Relaxed structures from a DFT study of Ti(NMe2)4 adsorbed on bare RuAl(110)

They can include metastable forms and reference structures, such as a clean host or a free molecule. Learned potentials proposed many of the starting structures, and made any amorphous part.

A slab (Al32C8H24N4Ru32Ti), relaxed in r2SCAN+rVV10 with the first 32 atoms held:
101
Lattice="11.9071 0 0 -5.9535 8.4196 0 0 0 30" pbc="T T F"
Al 1.488 0 5
Al 4.465 0 5
Al 7.442 0 5
Al 10.419 0 5
Ru 0 2.105 5
Ru 2.977 2.105 5
Ru 5.954 2.105 5
Ru 8.93 2.105 5
Al -1.488 4.21 5
Al 1.488 4.21 5
Al 4.465 4.21 5
Al 7.442 4.21 5
Ru -2.977 6.315 5
Ru 0 6.315 5
Ru 2.977 6.315 5
Ru 5.954 6.315 5
Ru 0 0 7.105
Ru 2.977 0 7.105
Ru 5.954 0 7.105
Ru 8.93 0 7.105
Al -1.488 2.105 7.105
Al 1.488 2.105 7.105
Al 4.465 2.105 7.105
Al 7.442 2.105 7.105
Ru -2.977 4.21 7.105
Ru 0 4.21 7.105
Ru 2.977 4.21 7.105
Ru 5.954 4.21 7.105
Al -4.465 6.315 7.105
Al -1.488 6.315 7.105
Al 1.488 6.315 7.105
Al 4.465 6.315 7.105
Al 1.49 0.007 9.192
Al 4.464 0.002 9.184
Al 7.439 0.001 9.177
Al 10.421 0 9.181
Ru 0.003 2.115 9.178
Ru 2.974 2.113 9.178
Ru 5.957 2.121 9.185
Ru 8.927 2.116 9.188
Al -1.511 4.216 9.22
Al 1.491 4.211 9.201
Al 4.484 4.218 9.223
Ru -2.988 6.307 9.205
Ru 0.002 6.308 9.184
Ru 2.974 6.311 9.184
Ru 5.968 6.304 9.204
Al 7.446 4.216 9.275
Al 4.459 2.086 11.22
Al 7.434 2.139 11.224
Al 10.43 2.078 11.222
Al -1.5 6.318 11.231
Al 4.474 6.326 11.231
Ru -0.005 0.02 11.276
Ru 2.975 0.03 11.291
Al 1.487 2.128 11.275
Ru -0.013 4.208 11.281
Ru 2.986 4.21 11.289
Al 1.487 6.285 11.29
Al 7.449 6.263 11.312
Ru 0.025 8.403 11.264
Ru 2.946 8.405 11.258
Ru 5.905 4.196 11.536
Ru -2.921 4.182 11.551
H 2.58 0.046 13.234
H 6.061 8.172 13.317
N -2.691 3.826 13.688
N 5.623 3.923 13.679
H 8.459 1.835 13.817
H 4.726 2.003 13.789
H 10.212 1.96 13.816
H 3.517 4.019 13.844
H 6.476 1.986 13.941
H -0.6 4.061 13.904
H 4.31 5.587 13.882
H -2.315 7.154 13.906
Ti 7.451 4.838 13.965
N -4.393 6.783 14.018
C -3.261 7.663 14.037
H -1.511 5.556 14.065
C 9.29 2.443 14.176
C 5.583 2.553 14.207
C 4.41 4.558 14.212
C 6.31 7.538 14.222
C -1.534 4.497 14.299
H 5.449 6.906 14.416
H -3.218 8.255 14.964
H -5.494 8.253 15.05
H 9.32 2.424 15.27
H 5.465 2.569 15.295
H 4.406 4.522 15.312
H -1.55 4.37 15.391
N 7.465 4.674 15.946
H 7.393 2.562 16.108
H -4.304 6.736 16.373
C 7.443 3.453 16.727
C 7.577 5.777 16.881
H 6.579 3.432 17.412
H 8.341 3.368 17.36
H -3.417 5.69 17.492
H 6.732 5.786 17.589

A slab (Al32C8H24N4Ru32Ti), relaxed in r2SCAN+rVV10 with the first 32 atoms held:
101
Lattice="11.9071 0 0 -5.9535 8.4196 0 0 0 30" pbc="T T F"
Al 1.488 0 5
Al 4.465 0 5
Al 7.442 0 5
Al 10.419 0 5
Ru 0 2.105 5
Ru 2.977 2.105 5
Ru 5.954 2.105 5
Ru 8.93 2.105 5
Al -1.488 4.21 5
Al 1.488 4.21 5
Al 4.465 4.21 5
Al 7.442 4.21 5
Ru -2.977 6.315 5
Ru 0 6.315 5
Ru 2.977 6.315 5
Ru 5.954 6.315 5
Ru 0 0 7.105
Ru 2.977 0 7.105
Ru 5.954 0 7.105
Ru 8.93 0 7.105
Al -1.488 2.105 7.105
Al 1.488 2.105 7.105
Al 4.465 2.105 7.105
Al 7.442 2.105 7.105
Ru -2.977 4.21 7.105
Ru 0 4.21 7.105
Ru 2.977 4.21 7.105
Ru 5.954 4.21 7.105
Al -4.465 6.315 7.105
Al -1.488 6.315 7.105
Al 1.488 6.315 7.105
Al 4.465 6.315 7.105
Al 4.466 0 9.215
Ru -0.005 2.092 9.177
Ru 2.976 2.094 9.176
Ru 5.95 2.096 9.172
Ru 8.939 2.094 9.177
Al -1.484 4.214 9.174
Al 1.488 4.211 9.18
Al 4.461 4.195 9.196
Al 7.441 4.211 9.177
Ru -2.971 6.321 9.181
Ru -0.002 6.325 9.184
Ru 3.002 6.321 9.224
Ru 5.923 6.319 9.226
Al -4.487 8.408 9.217
Al 1.511 8.412 9.222
Al 4.465 8.414 9.277
Al 1.479 2.135 11.217
Al 7.443 2.14 11.194
Al 10.425 2.091 11.21
Al 1.504 6.315 11.22
Al 7.434 6.318 11.21
Ru 2.948 0.01 11.292
Ru 5.986 0.006 11.303
Al 4.467 2.066 11.269
Ru -2.942 4.24 11.253
Ru -0.031 4.24 11.262
Ru 2.955 4.154 11.276
Ru 5.964 4.157 11.278
Al -1.491 6.367 11.294
Al 4.455 6.338 11.419
Ru 0.04 0.044 11.518
Ru 8.894 0.049 11.546
H 5.604 4.084 13.231
H 3.159 4.199 13.4
H 6.427 0.28 13.489
H 2.412 0.276 13.639
N 4.478 5.868 13.561
N 0.296 0.365 13.672
N 8.542 0.438 13.671
H 9.371 2.402 13.741
H 6.573 5.555 13.692
H 7.622 2.345 13.828
C 5.631 5.04 13.849
Ti 4.409 7.875 13.82
H -0.629 2.273 13.874
H 2.388 5.744 13.864
H 1.121 2.302 13.96
C 3.287 5.15 13.988
H -4.324 7.149 13.983
H 1.283 7.205 14.011
C 1.31 8.286 14.106
C 0.231 1.719 14.244
C 8.54 1.83 14.15
C -4.396 8.219 14.164
H 5.615 4.655 14.878
H 3.36 4.844 15.041
H 7.025 0.135 15.143
H 8.581 1.874 15.245
H -4.264 8.412 15.237
H 0.181 1.665 15.34
H 6.13 6.756 15.723
N 4.297 7.816 15.789
H 8.452 0.304 16.402
C 5.413 7.155 16.44
C 3.387 8.259 16.816
H 5.069 6.313 17.062
H 5.962 7.839 17.107
H 3.057 7.417 17.445
H 9.816 0.568 17.494

A slab (Al32C8H24N4Ru32Ti), relaxed in r2SCAN+rVV10 with the first 32 atoms held:
101
Lattice="11.9071 0 0 -5.9535 8.4196 0 0 0 30" pbc="T T F"
Al 1.488 0 5
Al 4.465 0 5
Al 7.442 0 5
Al 10.419 0 5
Ru 0 2.105 5
Ru 2.977 2.105 5
Ru 5.954 2.105 5
Ru 8.93 2.105 5
Al -1.488 4.21 5
Al 1.488 4.21 5
Al 4.465 4.21 5
Al 7.442 4.21 5
Ru -2.977 6.315 5
Ru 0 6.315 5
Ru 2.977 6.315 5
Ru 5.954 6.315 5
Ru 0 0 7.105
Ru 2.977 0 7.105
Ru 5.954 0 7.105
Ru 8.93 0 7.105
Al -1.488 2.105 7.105
Al 1.488 2.105 7.105
Al 4.465 2.105 7.105
Al 7.442 2.105 7.105
Ru -2.977 4.21 7.105
Ru 0 4.21 7.105
Ru 2.977 4.21 7.105
Ru 5.954 4.21 7.105
Al -4.465 6.315 7.105
Al -1.488 6.315 7.105
Al 1.488 6.315 7.105
Al 4.465 6.315 7.105
Ru 0.003 2.096 9.177
Ru 2.974 2.096 9.179
Ru 5.958 2.091 9.186
Ru 8.928 2.092 9.186
Al -1.488 4.21 9.181
Al 1.488 4.204 9.192
Al 4.463 4.209 9.183
Al 7.444 4.21 9.176
Ru -2.979 6.322 9.184
Ru 0.012 6.325 9.204
Ru 2.964 6.323 9.205
Ru 5.956 6.32 9.184
Al -4.466 8.419 9.201
Al -1.468 8.414 9.223
Al 4.445 8.412 9.22
Al 1.49 8.414 9.275
Al -1.479 2.129 11.219
Al 4.459 2.13 11.223
Al 7.442 2.071 11.224
Al -1.479 6.31 11.231
Al 4.456 6.306 11.232
Ru 2.986 0.004 11.285
Ru 11.894 0.001 11.285
Al 1.483 2.084 11.275
Ru -0.011 4.192 11.28
Ru 2.971 4.181 11.287
Ru 5.985 4.225 11.257
Ru 8.904 4.228 11.265
Al -4.467 6.346 11.29
Al 1.491 6.367 11.311
Ru 5.905 0.02 11.543
Ru 8.986 0.023 11.544
H 2.594 4.181 13.232
H 0.101 4.461 13.322
N 5.627 0.299 13.684
N 9.223 0.373 13.682
H 3.522 0.185 13.85
H 4.707 2.208 13.786
H 10.195 2.251 13.815
H 8.441 2.354 13.825
H 11.317 0.17 13.894
H 6.457 2.248 13.935
H 3.636 5.496 13.92
H -1.624 7.044 13.893
C 2.693 4.977 14.044
N 1.556 5.848 14.028
H 4.478 7.078 14.039
Ti 1.498 7.792 13.967
C 5.572 1.671 14.205
C 9.282 1.754 14.177
C 0.356 5.086 14.233
C -1.533 8.075 14.22
C 4.436 8.133 14.285
H -0.506 5.712 14.439
H 2.739 4.378 14.966
H 0.469 4.363 15.052
H 5.455 1.66 15.294
H 9.314 1.767 15.271
H -1.538 8.115 15.32
H 4.421 8.249 15.378
N 1.513 7.96 15.947
H 7.377 1.653 16.103
H 1.669 5.901 16.381
C 7.428 0.763 16.726
C 1.633 6.861 16.887
H 6.559 0.78 17.404
H 8.322 0.857 17.365
H 2.544 6.958 17.499
H 0.787 6.847 17.592

A slab (Al32C8H24N4Ru32Ti), relaxed in r2SCAN+rVV10 with the first 32 atoms held:
101
Lattice="11.9071 0 0 -5.9535 8.4196 0 0 0 30" pbc="T T F"
Al 1.488 0 5
Al 4.465 0 5
Al 7.442 0 5
Al 10.419 0 5
Ru 0 2.105 5
Ru 2.977 2.105 5
Ru 5.954 2.105 5
Ru 8.93 2.105 5
Al -1.488 4.21 5
Al 1.488 4.21 5
Al 4.465 4.21 5
Al 7.442 4.21 5
Ru -2.977 6.315 5
Ru 0 6.315 5
Ru 2.977 6.315 5
Ru 5.954 6.315 5
Ru 0 0 7.105
Ru 2.977 0 7.105
Ru 5.954 0 7.105
Ru 8.93 0 7.105
Al -1.488 2.105 7.105
Al 1.488 2.105 7.105
Al 4.465 2.105 7.105
Al 7.442 2.105 7.105
Ru -2.977 4.21 7.105
Ru 0 4.21 7.105
Ru 2.977 4.21 7.105
Ru 5.954 4.21 7.105
Al -4.465 6.315 7.105
Al -1.488 6.315 7.105
Al 1.488 6.315 7.105
Al 4.465 6.315 7.105
Al 7.442 0 9.176
Al 10.422 0.016 9.196
Ru 0.001 2.116 9.176
Ru 2.982 2.119 9.176
Ru 5.945 2.116 9.177
Ru 8.934 2.115 9.172
Al -1.488 4.21 9.215
Al 1.51 4.221 9.217
Al 7.419 4.218 9.222
Ru -2.975 6.305 9.184
Ru -0.005 6.309 9.181
Ru 3.007 6.311 9.226
Ru 5.928 6.309 9.224
Al -4.465 8.419 9.18
Al -1.492 8.416 9.174
Al 4.466 4.216 9.277
Al 1.498 2.075 11.216
Al 4.458 2.119 11.21
Al 7.44 2.072 11.195
Al 1.496 6.312 11.209
Al 7.426 6.314 11.221
Ru 0.021 0.057 11.277
Ru 8.919 0.054 11.277
Al -1.49 2.144 11.269
Ru 0.029 4.2 11.293
Ru 8.899 4.204 11.302
Al -1.486 6.264 11.294
Ru -2.946 8.39 11.262
Ru -0.035 8.391 11.253
Al 4.475 6.292 11.419
Ru 2.936 4.167 11.517
Ru 5.989 4.162 11.547
H 9.27 0.124 13.23
H 11.71 0.022 13.4
H 8.448 3.943 13.507
H 0.558 3.924 13.629
N 4.45 6.763 13.559
H 5.523 1.801 13.733
N 2.675 3.846 13.669
N 6.334 3.772 13.675
H 2.353 7.069 13.692
H 7.271 1.875 13.835
Ti 4.515 4.756 13.821
C 3.293 7.588 13.848
H 3.617 1.948 13.882
H 6.54 6.901 13.858
H 1.866 1.901 13.952
H 7.627 5.433 14.021
H 1.333 5.475 13.976
C 5.637 7.487 13.985
C 7.606 4.353 14.118
C 6.345 2.38 14.15
C 2.747 2.494 14.243
C 1.41 4.406 14.157
H 3.309 7.973 14.876
H 5.565 7.79 15.039
H 6.295 2.333 15.245
H 7.837 4.088 15.158
H 1.275 4.212 15.23
H 2.787 2.55 15.339
H 2.788 5.879 15.714
N 4.617 4.814 15.79
H 6.406 3.893 16.413
C 3.5 5.478 16.435
C 5.515 4.358 16.822
H 2.945 4.793 17.098
H 3.842 6.317 17.061
H 5.029 3.626 17.488
H 5.842 5.193 17.462

A slab (Al32C8H24N4Ru32Ti), relaxed in rev-vdW-DF2 with the first 32 atoms held:
101
Lattice="11.9714 0 0 -5.9857 8.465 0 0 0 30.162" pbc="T T F"
Al 1.496 0 5.027
Al 4.489 0 5.027
Al 7.482 0 5.027
Al 10.475 0 5.027
Ru 0 2.116 5.027
Ru 2.993 2.116 5.027
Ru 5.986 2.116 5.027
Ru 8.978 2.116 5.027
Al -1.496 4.233 5.027
Al 1.496 4.233 5.027
Al 4.489 4.233 5.027
Al 7.482 4.233 5.027
Ru -2.993 6.349 5.027
Ru 0 6.349 5.027
Ru 2.993 6.349 5.027
Ru 5.986 6.349 5.027
Ru 0 0 7.143
Ru 2.993 0 7.143
Ru 5.986 0 7.143
Ru 8.978 0 7.143
Al -1.496 2.116 7.143
Al 1.496 2.116 7.143
Al 4.489 2.116 7.143
Al 7.482 2.116 7.143
Ru -2.993 4.233 7.143
Ru 0 4.233 7.143
Ru 2.993 4.233 7.143
Ru 5.986 4.233 7.143
Al -4.489 6.349 7.143
Al -1.496 6.349 7.143
Al 1.496 6.349 7.143
Al 4.489 6.349 7.143
Al 1.498 0.004 9.23
Al 4.489 -0.001 9.224
Al 10.477 -0.001 9.224
Ru 0.002 2.126 9.227
Ru 2.991 2.126 9.225
Ru 5.99 2.132 9.235
Ru 8.974 2.131 9.236
Al 1.498 4.232 9.238
Ru 0.002 6.339 9.232
Ru 2.991 6.341 9.233
Al 1.494 8.464 9.217
Al -1.525 4.238 9.268
Al 4.517 4.24 9.268
Al 7.482 4.239 9.333
Ru -3.004 6.337 9.253
Ru 5.999 6.336 9.254
Ru 0.002 0.028 11.318
Ru 2.998 0.025 11.32
Al 4.484 2.097 11.297
Al 10.481 2.094 11.3
Al 7.481 2.151 11.302
Ru -0.006 4.232 11.322
Ru 3.001 4.233 11.324
Al -1.509 6.358 11.312
Al 4.501 6.361 11.314
Ru 0.028 8.448 11.306
Ru 2.961 8.45 11.299
Al 1.498 2.139 11.358
Al 1.497 6.321 11.373
Al 7.483 6.302 11.384
Ru -2.94 4.215 11.612
Ru 5.933 4.217 11.608
H -5.733 8.346 13.32
H -3.181 8.284 13.343
H 10.258 1.998 13.848
N -2.677 3.897 13.759
N 5.681 3.881 13.755
H 6.507 1.909 13.921
H 8.493 1.916 13.945
H 4.741 1.97 13.851
H -0.565 4.047 13.953
H 3.571 4.014 13.968
H -1.408 5.599 14.02
H 4.403 5.571 14.048
Ti 7.482 4.86 14.056
N -4.503 6.812 14.146
C 5.636 2.493 14.247
H 5.365 7.06 14.245
C 6.293 7.635 14.219
C 9.363 2.511 14.256
C 4.488 4.521 14.341
C -1.484 4.553 14.327
C -3.324 7.625 14.27
H -2.41 7.039 14.395
H -5.653 8.314 15.095
H -3.405 8.342 15.11
H 5.565 2.475 15.348
H 9.452 2.499 15.356
H 4.51 4.448 15.447
H -1.495 4.492 15.434
N 7.478 4.674 16.044
H 7.513 2.548 16.174
H -4.544 6.745 16.503
C 7.496 3.438 16.81
C 7.444 5.771 17
H 6.607 3.361 17.471
H 8.383 3.391 17.478
H -3.645 5.742 17.675
H 6.549 5.704 17.656

A slab (Al32C8H24N4Ru32Ti), relaxed in vdW-DF2 with the first 32 atoms held:
101
Lattice="12.2309 0 0 -6.1155 8.6486 0 0 0 30.816" pbc="T T F"
Al 1.528 0 5.136
Al 4.586 0 5.136
Al 7.644 0 5.136
Al 10.702 0 5.136
Ru 0 2.162 5.136
Ru 3.058 2.162 5.136
Ru 6.116 2.162 5.136
Ru 9.173 2.162 5.136
Al -1.529 4.324 5.136
Al 1.529 4.324 5.136
Al 4.586 4.324 5.136
Al 7.644 4.324 5.136
Ru -3.058 6.487 5.136
Ru 0 6.487 5.136
Ru 3.058 6.487 5.136
Ru 6.116 6.487 5.136
Ru 0 0 7.298
Ru 3.058 0 7.298
Ru 6.116 0 7.298
Ru 9.173 0 7.298
Al -1.528 2.162 7.298
Al 1.529 2.162 7.298
Al 4.586 2.162 7.298
Al 7.644 2.162 7.298
Ru -3.058 4.324 7.298
Ru 0 4.324 7.298
Ru 3.058 4.324 7.298
Ru 6.116 4.324 7.298
Al -4.586 6.487 7.298
Al -1.528 6.487 7.298
Al 1.529 6.487 7.298
Al 4.586 6.487 7.298
Al 1.53 0.001 9.424
Al 4.585 -0.001 9.423
Al 7.642 0.001 9.417
Al 10.704 -0.001 9.423
Ru 0.002 2.174 9.421
Ru 3.056 2.173 9.42
Ru 6.119 2.186 9.439
Ru 9.169 2.186 9.44
Al 1.53 4.325 9.425
Ru 0.001 6.476 9.427
Ru 3.057 6.477 9.427
Al -1.561 4.33 9.469
Al 4.618 4.33 9.47
Al 7.644 4.329 9.548
Ru -3.067 6.465 9.452
Ru 6.126 6.465 9.453
Al 4.576 2.14 11.536
Al 10.713 2.136 11.539
Al 7.644 2.204 11.545
Ru 3.03 8.637 11.549
Ru 0.009 0.016 11.556
Ru 3.053 0.015 11.563
Al 1.529 2.179 11.594
Ru 0 4.322 11.558
Ru 3.058 4.321 11.561
Al 7.645 6.418 11.602
Al -1.534 6.497 11.551
Al 1.53 6.465 11.608
Al 4.59 6.499 11.554
Ru 0.023 8.635 11.555
Ru -2.998 4.314 11.907
Ru 6.056 4.314 11.903
H -5.928 8.425 13.858
H -3.256 8.415 13.883
N 5.832 4.024 14.183
N -2.761 4.052 14.187
H 4.916 2.091 14.259
H 10.451 2.152 14.269
H 6.67 2.053 14.366
H 8.698 2.054 14.386
H 3.714 4.129 14.447
H -0.645 4.226 14.432
H 4.508 5.694 14.424
H -1.49 5.764 14.409
Ti 7.642 5.019 14.58
C 5.788 2.612 14.672
C 9.563 2.645 14.684
N -4.605 6.974 14.696
C -1.56 4.74 14.758
C 4.615 4.671 14.767
C -3.413 7.816 14.811
C 6.419 7.798 14.774
H 5.52 7.197 14.872
H -2.514 7.23 14.978
H -5.764 8.491 15.626
H -3.515 8.533 15.637
H 5.699 2.587 15.763
H 9.659 2.629 15.774
H -1.596 4.729 15.857
H 4.662 4.657 15.866
H 7.68 2.627 16.647
N 7.641 4.762 16.579
H -4.639 6.821 17.112
C 7.664 3.484 17.314
C 7.612 5.844 17.582
H 6.78 3.386 17.964
H 8.548 3.419 17.967
H -3.738 5.794 18.241
H 6.726 5.755 18.231
